Relaxed structures: Pt5Zn3

The amount of Hg in Pt5Zn3 was varied, by putting it in place of one Zn atom (next to 8 Pt and 4 Zn) in cells of 32 and 16 atoms. In each cell the atoms and the lattice relaxed.

Pt5Zn3 (Cmmm), relaxed in HSE06:
{"group": "Cmmm", "cell": {"a": 7.4, "b": 7.911, "c": 3.979}, "sites": [["Pt", "2a", 0, 0, 0], ["Pt", "4e", 0.25, 0.25, 0], ["Pt", "4h", 0.2284, 0.5, 0.5], ["Zn", "2b", 0, 0.5, 0], ["Zn", "4j", 0, 0.232, 0.5]]}

Hg substituting for Zn (next to 8 Pt and 4 Zn) in Pt5Zn3 (Cmmm), 8.33% Hg, relaxed in r2SCAN:
{"group": "Fmmm", "cell": {"a": 7.966, "b": 14.901, "c": 15.903}, "sites": [["Hg", "4b", 0, 0, 0.5], ["Pt", "8h", 0, 0.2497, 0], ["Pt", "8i", 0, 0, 0.2522], ["Pt", "16k", 0.25, 0.1355, 0.25], ["Pt", "16m", 0, 0.1244, 0.1261], ["Pt", "16m", 0, 0.1303, 0.3721], ["Pt", "16o", 0.2437, 0.1199, 0], ["Zn", "4a", 0, 0, 0], ["Zn", "8c", 0, 0.25, 0.25], ["Zn", "16j", 0.25, 0.25, 0.1181], ["Zn", "16n", 0.2472, 0, 0.1345]]}

Hg substituting for Zn (next to 8 Pt and 4 Zn) in Pt5Zn3 (Cmmm), 8.33% Hg, relaxed in PBEsol:
{"group": "Fmmm", "cell": {"a": 7.909, "b": 14.842, "c": 15.825}, "sites": [["Hg", "4a", 0, 0, 0], ["Pt", "8h", 0, 0.2499, 0.5], ["Pt", "8i", 0, 0, 0.2481], ["Pt", "16k", 0.25, 0.1343, 0.25], ["Pt", "16m", 0, 0.1246, 0.374], ["Pt", "16m", 0, 0.1298, 0.1277], ["Pt", "16o", 0.244, 0.1207, 0.5], ["Zn", "4b", 0, 0, 0.5], ["Zn", "8c", 0, 0.25, 0.25], ["Zn", "16j", 0.25, 0.25, 0.119], ["Zn", "16n", 0.2476, 0, 0.3666]]}

Hg substituting for Zn (next to 8 Pt and 4 Zn) in Pt5Zn3 (Cmmm), 8.33% Hg, relaxed in HSE06:
{"group": "Fmmm", "cell": {"a": 7.984, "b": 14.907, "c": 15.896}, "sites": [["Hg", "4a", 0, 0, 0], ["Pt", "8h", 0, 0.2499, 0.5], ["Pt", "8i", 0, 0, 0.2486], ["Pt", "16k", 0.25, 0.1351, 0.25], ["Pt", "16m", 0, 0.1248, 0.3738], ["Pt", "16m", 0, 0.1297, 0.128], ["Pt", "16o", 0.2439, 0.1202, 0.5], ["Zn", "4b", 0, 0, 0.5], ["Zn", "8c", 0, 0.25, 0.25], ["Zn", "16j", 0.25, 0.25, 0.1177], ["Zn", "16n", 0.2479, 0, 0.3655]]}

Hg substituting for Zn (next to 8 Pt and 4 Zn) in Pt5Zn3 (Cmmm), 16.7% Hg, relaxed in r2SCAN:
{"group": "Immm", "cell": {"a": 7.564, "b": 7.926, "c": 7.991}, "sites": [["Hg", "2b", 0, 0.5, 0.5], ["Pt", "2a", 0, 0, 0], ["Pt", "2c", 0, 0, 0.5], ["Pt", "8m", 0.2425, 0.5, 0.2463], ["Pt", "8n", 0.2393, 0.2554, 0], ["Zn", "2d", 0, 0.5, 0], ["Zn", "8l", 0, 0.2352, 0.2501]]}

Hg substituting for Zn (next to 8 Pt and 4 Zn) in Pt5Zn3 (Cmmm), 16.7% Hg, relaxed in PBEsol:
{"group": "Immm", "cell": {"a": 7.531, "b": 7.886, "c": 7.933}, "sites": [["Hg", "2b", 0, 0.5, 0.5], ["Pt", "2a", 0, 0, 0], ["Pt", "2c", 0, 0, 0.5], ["Pt", "8m", 0.2443, 0.5, 0.2469], ["Pt", "8n", 0.2397, 0.2553, 0], ["Zn", "2d", 0, 0.5, 0], ["Zn", "8l", 0, 0.2375, 0.2505]]}

Hg substituting for Zn (next to 8 Pt and 4 Zn) in Pt5Zn3 (Cmmm), 16.7% Hg, relaxed in HSE06:
{"group": "Immm", "cell": {"a": 7.585, "b": 7.908, "c": 7.995}, "sites": [["Hg", "2b", 0, 0.5, 0.5], ["Pt", "2a", 0, 0, 0], ["Pt", "2c", 0, 0, 0.5], ["Pt", "8m", 0.2427, 0.5, 0.2464], ["Pt", "8n", 0.2404, 0.2548, 0], ["Zn", "2d", 0, 0.5, 0], ["Zn", "8l", 0, 0.2349, 0.2502]]}
